Cu6V2S4Te3Se (Cm)

Cu6V2S4Te3Se was built from Cu3VS2Te2 (Cmm2; itself a constructed crystal) by replacing 25% of the Te by Se in an ordered pattern.

How was it computed?
We optimised the atoms and lattice with plane-wave r2SCAN in VASP, keeping the symmetry. We then ran the hybrid HSE06 (VASP) on the result. For comparison we relaxed it with PBEsol (VASP).

Computing times, on virtual CPUs of a shared AMD EPYC server
Method | k-points | One run
r2SCAN (VASP) | 4×4×4 | 9 min on 16 CPUs
PBEsol (VASP) | 4×4×4 | 3.3 min on 12 CPUs
SCAN0 (VASP) | 2×2×2 | 8.5 min on 16 CPUs
HSE06 (VASP) | 2×2×2 | 7.1 min on 16 CPUs
One run is the wall time to compute the 16-atom cell from scratch, at fixed geometry with those k-points, plus any analysis of its bands, orbitals and charges, which differs between methods.

Spin-orbit coupling is left out of the properties listed below, though the crystal holds Te.

Where are the atoms?
The crystal is monoclinic (Cm). Its primitive cell in POSCAR format:
Cu6V2S4Te3Se
1.0
-7.7439 0 -0.0682
3.9214 -4.0646 5.6195
3.9214 4.0646 5.6195
S V Cu Se Te
4 2 6 1 3
Direct
0.6232 0.4045 0.8471
0.1242 0.9069 0.3484
0.6232 0.8471 0.4045
0.1242 0.3484 0.9069
0.241 0.2424 0.2424
0.7388 0.7403 0.7403
0.001 0.0009 0.0009
0.4926 0.4972 0.4972
0.9825 0.9883 0.481
0.4818 0.4799 0.9832
0.9825 0.481 0.9883
0.4818 0.9832 0.4799
0.1114 0.3596 0.3596
0.5998 0.8693 0.8693
0.6457 0.3739 0.3739
0.1424 0.8735 0.8735

What is known of its stability?
At 0 K, the machine-learned potential PET-MAD-S 1.6 finds no imaginary vibration at the zone centre.

What does the calculation predict?
Band gap (eV): r2SCAN gives 0.76, HSE06 gives 1.39, PBEsol gives 0.56
Volume per atom (Å³): r2SCAN gives 21.97, PBEsol gives 21.11
Harmonic-mean hole mass (m_e): r2SCAN gives 0.49, PBEsol gives 0.44

In r2SCAN the gap is indirect; the valence edge is mainly Cu d and Te p; the conduction edge is mainly V d. SCAN0 typically makes a semiconductor's gap 0.7 eV too wide. The hybrid SCAN0 in the program VASP disagrees on the band gap, giving 2.12 eV.